Relaxed structures: amorphous Ge23Sb18Se41Te18

A learned potential made each cell by melting and quenching, and DFT then relaxed it at 0 K.

A cell of the glass, with its volume free (Ge23Sb18Se41Te18), relaxed in r2SCAN+rVV10:
100
Lattice="14.4929 0 0 0 14.4929 0 0 0 14.4929" pbc="T T T"
Ge 4.226 2.726 0.166
Ge 5.587 14.183 0.32
Te 10.597 4.002 0.364
Te 13.653 6.2 0.368
Se 12.983 10.305 0.508
Se 8.235 0.495 0.595
Se 3.374 0.662 1.02
Ge 0.953 2.068 1.01
Sb 0.583 8.6 0.996
Sb 14.46 12.459 0.985
Sb 10.805 1.251 1.417
Se 5.685 12.148 1.615
Se 5.8 3.784 1.691
Se 6.555 8.051 1.651
Se 2.937 6.82 1.93
Se 10.403 7.735 2.181
Se 1.979 11.37 2.307
Se 13.406 2.994 2.682
Se 11.374 13.181 2.937
Sb 6.497 1.717 3.135
Sb 13.382 5.646 3.175
Ge 8.338 8.351 3.193
Sb 11.732 9.644 3.423
Se 0.646 0.001 3.532
Se 2.503 3.411 3.536
Te 9.296 2.479 3.562
Ge 1.59 5.63 3.568
Sb 4.92 7.314 3.616
Se 14.158 8.475 3.568
Se 8.742 10.674 3.712
Ge 13.09 13.753 4.403
Te 4.649 9.981 4.527
Sb 0.413 2.412 4.79
Sb 1.588 10.688 4.789
Se 3.744 0.134 4.925
Se 7.903 7.173 5.18
Sb 9.794 14.388 5.327
Sb 10.337 5.958 5.391
Te 6.786 13.089 5.408
Se 6.281 2.798 5.529
Se 13.606 11.644 5.52
Se 2.199 6.702 5.627
Se 12.279 0.734 6.091
Ge 4.03 5.038 6.076
Ge 2.567 12.902 6.141
Te 11.294 8.522 6.179
Sb 8.176 10.784 6.3
Te 13.252 4.791 6.412
Ge 4.394 1.73 6.564
Se 10.403 12.073 6.885
Sb 13.878 7.415 7.048
Ge 3.622 9.317 7.028
Se 2.754 3.248 7.294
Se 1.262 14.291 7.645
Te 8.952 1.363 7.678
Se 4.149 11.812 7.676
Ge 6.974 14.164 7.801
Te 9.306 5.166 7.909
Se 5.683 8.244 7.871
Sb 13.63 12.896 8.079
Ge 4.471 6.215 8.269
Se 5.061 0.778 8.638
Ge 9.898 13.363 9.066
Te 0.67 10.669 9.298
Se 7.567 12.463 9.331
Se 2.4 6.687 9.502
Ge 10.271 6.91 9.532
Se 8.841 8.852 9.635
Te 12.828 7.422 9.683
Se 5.863 4.897 9.752
Ge 2.849 12.282 9.841
Se 12.734 0.224 10.325
Se 11.138 11.386 10.43
Te 4.324 10.145 10.858
Te 2.055 1.329 10.986
Sb 6.378 7.01 11.157
Se 13.25 3.843 11.299
Te 9.213 2.268 11.408
Ge 3.017 7.973 11.413
Ge 3.307 3.714 11.524
Ge 9.84 9.755 11.643
Ge 14.142 1.653 11.74
Ge 10.129 6.027 11.82
Ge 12.566 12.809 11.924
Sb 14.22 10.414 12.1
Ge 11.099 3.816 12.32
Se 0.883 7.96 12.433
Se 5.378 2.45 12.589
Se 5.224 13.155 12.584
Sb 8.632 13.73 12.789
Se 4.46 6.837 12.949
Se 7.984 5.907 12.953
Te 11.326 8.041 12.983
Te 1.787 11.957 13.293
Te 8.303 10.797 13.597
Ge 7.856 3.195 13.681
Se 11.041 13.479 13.689
Sb 5.291 10.89 13.829
Se 13.689 1.061 13.982
Te 2.121 4.173 14.111

A cell of the glass, with its volume free (Ge23Sb18Se41Te18), relaxed in r2SCAN+rVV10:
100
Lattice="14.592 0 0 0 14.592 0 0 0 14.592" pbc="T T T"
Se 9.916 12.911 0.03
Ge 11.829 1.923 0.24
Se 2.087 7.922 0.271
Ge 13.062 6.751 0.38
Se 3.436 11.758 0.37
Te 4.459 2.172 0.462
Se 7.011 10.119 0.45
Sb 10.256 10.232 0.462
Te 13.834 3.685 0.651
Ge 7.003 1.914 0.93
Sb 12.752 13.942 0.879
Te 10.447 6.916 1.32
Se 4.773 5.47 1.625
Te 8.084 4.143 1.672
Ge 5.298 9.068 2.002
Ge 9.036 13.564 2.231
Se 6.904 0.017 2.403
Sb 2.333 5.49 2.435
Se 0.294 14.573 2.395
Se 10.678 0.441 3.168
Sb 0.533 8.995 3.228
Se 12.715 11.316 3.214
Se 7.085 7.897 3.269
Sb 13.633 3.367 3.469
Se 1.899 11.217 3.479
Te 9.34 11.357 3.571
Se 10.973 4.009 3.692
Se 5.191 11.007 3.694
Ge 0.032 12.654 3.73
Ge 9.078 2.194 3.902
Se 13.996 5.804 4.095
Te 2.913 7.707 4.14
Ge 7.189 10.016 4.256
Te 2.412 3.412 4.418
Se 10.666 8.664 4.723
Ge 5.111 3.119 5.099
Sb 11.485 5.628 5.731
Se 14.358 8.85 5.749
Sb 12.377 10.537 5.742
Sb 4.317 14.101 5.943
Se 14.419 13.037 6.087
Te 5.026 5.611 6.294
Sb 2.133 5.744 6.44
Te 8.663 5.787 6.544
Se 6.733 13.326 6.484
Ge 9.197 8.322 6.589
Se 7.338 9.758 6.636
Te 9.207 1.756 6.725
Se 13.426 2.276 6.748
Sb 1.586 11.17 6.821
Se 9.903 12.585 6.916
Se 4.527 1.798 7.129
Ge 11.262 3.342 7.107
Se 3.236 12.961 8.045
Te 2.99 8.182 8.232
Sb 10.72 14.535 8.466
Se 2.369 3.904 8.635
Te 13.655 6.407 8.561
Se 10.495 8.886 8.553
Ge 9.8 11.141 8.776
Ge 6.268 13.423 8.888
Ge 13.574 2.647 9.109
Te 14.423 10.76 9.06
Sb 4.707 5.829 9.368
Ge 0.659 8.316 9.371
Se 11.288 3.282 9.512
Se 6.66 7.673 9.6
Se 14.017 0.292 9.686
Te 6.833 3.752 9.714
Se 7.554 11.236 9.718
Te 8.429 0.4 10.065
Sb 8.534 6.007 10.07
Sb 2.338 0.652 10.207
Sb 0.498 4.553 10.284
Se 11.204 12.119 10.421
Se 4.875 1.388 11.277
Se 2.452 12.934 11.327
Se 0.712 7.874 11.714
Sb 8.824 12.634 11.666
Te 4.504 9.64 11.839
Ge 12.787 8.838 11.916
Ge 13.901 0.661 12.074
Te 3.575 5.472 12.231
Se 1.327 1.92 12.368
Se 11.992 1.949 12.38
Sb 5.667 3.636 12.511
Se 12.137 6.396 12.543
Se 9.758 9.367 12.549
Se 8.147 5.821 12.744
Se 13.7 13.149 13.128
Sb 2.026 9.94 13.201
Ge 4.442 0.136 13.335
Se 6.43 13.322 13.292
Ge 9.991 7.139 13.393
Se 8.267 1.562 13.566
Ge 5.407 11.21 13.728
Ge 2.203 13.68 13.725
Ge 9.735 3.524 14.197
Ge 4.502 7.289 14.482
Te 13.146 9.784 14.487

A cell of the glass, with its volume free (Ge23Sb18Se41Te18), relaxed in r2SCAN+rVV10:
100
Lattice="14.7142 0 0 0 14.7142 0 0 0 14.7142" pbc="T T T"
Ge 1.003 6.248 0.145
Te 0.719 13.754 0.256
Ge 3.473 12.569 0.468
Se 1.221 9.763 0.789
Se 6.033 11.472 0.792
Te 12.125 1.811 0.867
Sb 13.907 8.108 0.953
Sb 6.742 5.222 1.127
Sb 9.515 4.018 1.289
Sb 8.656 11.044 1.53
Sb 11.808 13.66 1.463
Se 3.497 2.661 1.623
Se 2.965 6.384 1.554
Sb 5.102 9.16 1.636
Se 11.522 10.658 1.578
Te 9.004 13.853 1.658
Se 11.831 5.478 1.795
Te 7.632 7.891 1.898
Ge 0.589 0.122 2.618
Se 4.201 13.728 2.747
Ge 2.81 0.978 3.117
Ge 13.365 1.606 3.099
Sb 2.748 4.508 3.37
Ge 10.889 6.899 3.46
Te 6.769 1.222 3.843
Se 0.324 12.924 4.038
Se 2.934 10.057 4.072
Se 11.832 0.364 4.448
Se 14.006 3.5 4.409
Te 5.265 5.153 4.399
Se 14.033 9.51 4.617
Se 9.289 5.249 4.769
Te 6.544 11.548 4.88
Sb 3.807 12.281 5.025
Se 2.739 1.772 5.327
Sb 9.048 2.01 5.522
Se 12.841 6.343 5.475
Ge 13.497 13.854 5.6
Ge 6.936 13.997 5.602
Se 10.308 9.39 5.82
Ge 1.387 9.568 5.858
Sb 5.126 2.799 6.099
Ge 12.536 8.614 6.247
Ge 10.939 5.199 6.439
Se 7.012 7.484 6.529
Se 12.172 12.134 6.502
Se 9.136 14.23 6.459
Ge 13.725 2.718 6.678
Te 2.119 7.353 6.928
Se 14.459 0.541 7.272
Se 11.441 3.025 7.38
Ge 9.098 8.132 7.444
Se 5.432 14.488 7.402
Te 1.457 11.58 7.556
Se 7.835 2.967 7.653
Se 3.924 4.305 7.941
Se 4.679 10.417 8.123
Se 0.172 4.093 8.207
Ge 13.657 11.355 8.21
Se 10.371 6.378 8.396
Ge 6.191 8.613 8.474
Se 13.143 9.025 8.486
Sb 2.267 2.59 8.835
Sb 7.432 0.641 8.959
Sb 2.906 8.872 9.246
Se 8.297 9.334 9.341
Sb 11.327 14.318 9.416
Se 9.632 12.416 9.685
Se 4.903 7.264 9.929
Te 13.451 12.799 10.335
Se 8.007 4.859 10.578
Se 5.686 1.663 10.685
Se 6.262 12.452 11.023
Te 2.481 13.893 11.103
Se 9.987 1.539 11.18
Te 2.581 3.826 11.363
Te 11.58 7.616 11.551
Ge 7.618 6.964 11.748
Ge 4.973 14.33 11.724
Ge 8.541 12.864 11.794
Se 14.16 1.514 11.875
Se 14.684 10.118 11.899
Sb 14.506 4.06 11.959
Ge 8.75 3.387 12.23
Se 3.679 10.334 12.487
Se 1.87 6.947 12.737
Sb 1.797 1.137 13.062
Ge 9.356 0.175 13.232
Ge 12.996 9.014 13.19
Ge 1.722 9.27 13.245
Te 5.555 6.001 13.322
Te 11.861 13.47 13.319
Te 8.961 10.511 13.358
Se 10.487 4.557 13.596
Sb 9.713 7.113 13.586
Sb 5.637 8.9 13.562
Ge 11.508 10.875 13.927
Te 7.284 2.572 14.235
Te 4.894 0.016 14.29
Se 0.212 4.022 14.561

A cell of the glass, with its volume free (Ge23Sb18Se41Te18), relaxed in r2SCAN+rVV10:
100
Lattice="14.5391 0 0 0 14.5391 0 0 0 14.5391" pbc="T T T"
Se 8.604 10.249 0.208
Se 5.102 9.221 0.311
Sb 2.011 2.255 0.671
Te 9.791 13.685 0.867
Te 13.38 0.659 1.059
Sb 7.173 12.272 1.155
Ge 10.957 1.496 1.407
Te 9.675 6.407 1.44
Se 13.249 4.908 1.572
Sb 2.789 9.402 1.585
Ge 5.104 3.545 1.809
Se 12.807 11.404 1.835
Se 7.48 3.57 2.039
Se 3.867 5.602 2.027
Sb 11.473 9.111 2.006
Se 3.649 11.762 2.276
Ge 1.105 12.52 2.674
Ge 10.808 12.12 2.995
Ge 11.439 5.093 3.274
Se 10.422 2.597 3.373
Se 4.552 1.981 3.492
Ge 13.832 0.99 3.616
Se 1.545 0.24 3.733
Se 6.74 7.689 3.664
Te 13.264 7.75 3.798
Ge 4.647 6.56 4.023
Se 7.834 14.422 4.178
Sb 7.018 2.392 4.344
Se 12.358 13.705 4.503
Ge 13.44 3.373 4.578
Te 2.683 8.015 4.87
Se 1.016 11.229 4.864
Se 9.871 9.242 5.072
Sb 3.587 11.125 5.115
Te 1.456 4.003 5.318
Se 6.934 11.133 5.483
Sb 12.464 9.704 5.647
Se 4.109 13.801 5.576
Se 9.299 5.48 5.734
Ge 7.191 6.573 5.703
Se 5.317 5.098 5.798
Ge 6.435 13.446 5.817
Ge 9.455 11.639 5.957
Sb 1.477 1.676 6.868
Ge 12.53 14.148 6.898
Te 13.047 2.198 7.073
Te 12.73 5.683 7.106
Se 9.273 2.042 7.242
Ge 9.529 8.584 7.436
Se 4.266 2.129 7.621
Se 7.168 7.945 7.646
Sb 3.364 8.161 7.686
Te 14.533 12.727 7.746
Ge 8.884 4.283 7.759
Se 3.746 10.716 7.855
Ge 6.638 10.872 8.131
Sb 12.137 8.145 8.171
Se 0.845 8.355 8.241
Ge 0.657 5.79 8.332
Se 10.732 13.744 8.344
Se 9.399 10.766 8.373
Te 6.852 13.75 8.397
Ge 4.105 14.22 8.495
Se 6.727 4.511 8.848
Ge 10.724 1.598 9.192
Se 1.054 2.428 9.399
Se 10.195 4.904 9.669
Ge 3.385 2.659 9.779
Ge 14.029 12.399 10.305
Ge 8.186 3.999 10.667
Te 3.661 5.096 10.693
Te 13.934 5.809 10.827
Te 2.191 12.268 10.769
Se 8.319 1.609 10.919
Sb 6.678 7.845 11.049
Se 12.828 10.418 10.996
Se 4.34 0.915 11.09
Te 3.321 8.62 11.271
Se 6.456 10.448 11.307
Te 9.577 8.248 11.545
Se 9.641 12.501 11.637
Sb 1.718 0.309 11.923
Te 13.049 14.297 11.878
Ge 1.437 5.03 12.205
Sb 0.353 8.361 12.425
Ge 8.645 10.508 12.384
Sb 4.036 11.1 12.906
Te 7.713 4.816 13.049
Sb 11.802 11.872 12.953
Se 0.57 3.006 13.115
Sb 4.773 7.123 13.214
Sb 8.171 2.027 13.565
Se 5.969 13.164 13.694
Se 10.678 2.595 13.855
Se 1.512 6.556 14.029
Te 1.265 10.706 14.123
Se 4.338 2.991 14.186
Sb 11.754 5.892 14.206
Se 12.597 8.439 14.184
Se 2.221 14.322 14.43

A cell of the glass, with its volume free (Ge23Sb18Se41Te18), relaxed in r2SCAN+rVV10:
100
Lattice="14.4648 0 0 0 14.4648 0 0 0 14.4648" pbc="T T T"
Te 0.854 2.522 0.04
Sb 8.588 6.058 0.026
Se 4.858 2.341 0.056
Te 13.203 9.795 0.724
Ge 12.686 12.683 0.841
Ge 3.357 0.452 0.927
Se 9.794 3.934 0.909
Te 2.733 5.954 0.865
Se 5.448 13.284 0.926
Te 5.689 8.396 1.024
Te 12.202 1.232 1.21
Se 13.202 6.318 1.315
Ge 8.069 9.728 1.919
Sb 3.78 10.721 1.888
Se 1.528 12.539 2.018
Sb 0.475 4.656 2.143
Se 10.655 11.719 2.13
Te 6.297 5.319 2.329
Se 7.594 1.728 2.384
Te 9.899 7.648 2.406
Ge 0.331 10.541 2.602
Se 2 8.903 2.933
Sb 9.76 14.069 3.04
Ge 6.254 14.273 2.978
Ge 12.728 1.442 3.719
Ge 8.055 6.519 3.843
Ge 11.556 10.023 3.85
Te 0.853 1.279 3.976
Se 11.979 3.69 4.06
Se 7.743 12.826 4.141
Se 4.479 0.683 4.204
Sb 6.614 3.23 4.334
Se 4.853 11.24 4.346
Se 13.668 11.376 4.567
Se 0.368 6.115 4.693
Se 6.997 8.488 4.792
Se 11.414 14.439 5.082
Sb 2.856 12.654 5.163
Se 8.614 4.735 5.293
Se 4.466 5.175 5.636
Sb 3.648 8.385 5.731
Se 10.27 11.084 5.704
Ge 13.325 4.555 5.795
Ge 14.124 9.371 6.171
Ge 8.471 9.704 6.269
Ge 1.046 1.383 6.548
Sb 2.166 6.07 6.646
Se 7.741 1.327 6.851
Se 11.778 5.924 6.972
Te 2.06 10.406 6.976
Sb 4.488 13.903 7.195
Se 3.266 1.745 7.266
Se 0.221 13.793 7.405
Se 14.25 3.204 7.528
Sb 9.982 2.136 7.763
Te 7.076 11.296 7.78
Se 9.21 8.017 7.866
Sb 5.454 5.389 8.049
Se 12.993 10.553 8.112
Te 4.876 8.115 8.31
Se 0.272 7.25 8.716
Ge 7.112 14.405 8.896
Ge 11.396 8.856 9.062
Te 9.037 4.53 9.162
Sb 11.883 4.762 9.334
Se 3.57 12.947 9.482
Ge 1.369 13.805 9.513
Te 9.83 14.282 9.526
Te 3.28 4.322 9.569
Ge 8.071 9.504 9.617
Ge 0.449 10.058 9.858
Se 1.246 1.546 10.43
Ge 1.741 6.236 10.38
Se 10.176 10.41 10.393
Se 6.504 1.911 10.468
Ge 12.933 7.085 10.45
Se 14.417 12.502 10.871
Te 7.04 7.36 11.18
Se 2.861 7.958 11.494
Ge 8.458 3.211 11.592
Te 12.069 2.245 11.727
Se 7.496 12.428 11.696
Se 13.396 9.123 11.755
Se 0.06 5.436 11.856
Ge 10.329 0.407 12.09
Sb 0.128 0.504 12.542
Sb 6.214 0.185 12.551
Te 6.531 4.851 12.663
Se 10.645 6.332 12.75
Te 11.288 12.55 12.898
Sb 6.319 9.568 12.95
Se 2.641 13.842 13.16
Sb 3.099 3.875 13.369
Sb 1.049 8.065 13.429
Se 8.512 0.99 13.626
Se 2.608 10.257 13.645
Se 8.782 9.747 13.844
Ge 8.701 12.331 13.939
Ge 0.996 12.111 13.976
Sb 11.992 4.552 14.119

A cell of the glass, with its volume free (Ge23Sb18Se41Te18), relaxed in r2SCAN+rVV10:
100
Lattice="14.4755 0 0 0 14.4755 0 0 0 14.4755" pbc="T T T"
Ge 12.91 0.953 0.798
Ge 1.864 1.62 0.798
Se 10.75 1.886 1.085
Te 3.179 8.396 1.212
Se 10.804 10.356 1.411
Se 0.08 10.512 1.631
Ge 12.572 11.924 1.596
Te 0.227 5.257 1.736
Te 6.141 5.636 1.776
Se 7.159 9.766 1.968
Se 8.258 13.422 1.991
Se 1.526 14.122 2.045
Te 12.447 6.714 2.157
Se 2.762 3.317 2.258
Se 7.88 2.802 3.038
Sb 8.818 6.857 3.1
Ge 13.68 8.774 3.134
Sb 4.824 10.395 3.098
Sb 13.913 0.714 3.26
Sb 3.761 6.649 3.339
Se 4.934 0.426 3.355
Sb 8.678 11.272 3.493
Se 12.472 13.076 3.673
Sb 9.121 0.636 3.833
Se 11.465 3.59 3.873
Ge 3.664 2.262 4.23
Ge 9.253 4.401 4.203
Ge 0.87 5.135 4.328
Se 1.899 12.156 4.614
Te 1.074 7.861 4.698
Se 12.126 9.751 4.67
Ge 10.938 7.605 4.819
Se 5.014 8.465 4.782
Ge 6.715 14.419 4.929
Se 4.862 4.001 5.309
Te 6.358 11.799 5.322
Ge 12.988 4.709 5.42
Te 8.459 8.218 5.58
Se 2.073 1.436 5.795
Ge 3.435 13.699 5.864
Te 8.42 4.422 6.704
Se 11.89 6.432 6.686
Sb 0.584 11.617 6.753
Se 13.457 13.743 6.834
Se 13.256 2.773 6.929
Ge 9.017 12.83 6.967
Se 6.171 0.792 7.123
Se 10.175 0.634 7.177
Se 1.699 5.162 7.302
Ge 8.252 1.961 7.546
Sb 3.626 3.449 7.646
Te 10.842 10.913 7.662
Te 3.254 9.055 8.082
Se 2.452 12.827 8.15
Te 6.817 9.068 8.418
Sb 0.633 8.323 8.729
Ge 12.151 3.259 8.937
Se 5.11 5.421 9.069
Sb 5.673 11.576 9.302
Se 8.041 12.819 9.307
Sb 12.616 13.415 9.298
Sb 0.765 0.161 9.444
Ge 1.057 4.893 9.589
Sb 8.449 6.256 9.677
Sb 9.113 10.28 9.793
Se 8.05 2.406 9.881
Ge 9.913 3.96 9.933
Se 13.214 5.2 9.924
Se 10.641 7.764 10.019
Se 0.04 10.529 10.085
Ge 4.182 7.571 10.2
Se 12.763 1.402 10.396
Ge 2.479 11.092 10.68
Te 5.246 0.025 10.766
Te 2.283 3.029 10.794
Se 1.664 6.931 10.753
Sb 5.214 4.14 11.419
Te 6.202 10.352 11.809
Se 1.35 13.423 11.807
Se 11.236 10.921 12.049
Se 9.427 14.299 12.229
Te 7.564 5.682 12.276
Ge 11.011 8.549 12.294
Te 10.964 3.792 12.37
Se 2.387 9.617 12.723
Ge 3.495 14.093 12.658
Ge 7.086 14.371 12.744
Te 13.306 7.549 12.929
Se 3.743 5.618 13.014
Sb 14.36 10.136 12.974
Ge 9.613 1.881 13.448
Se 3.638 1.728 13.713
Se 9.118 8.433 13.666
Se 14.45 2.214 13.938
Ge 9.438 10.933 13.868
Te 7.087 2.14 14.077
Sb 5.424 7.326 14.093
Sb 6.499 12.087 14.06
Se 12.75 13.305 14.164
Se 3.945 12.583 14.418
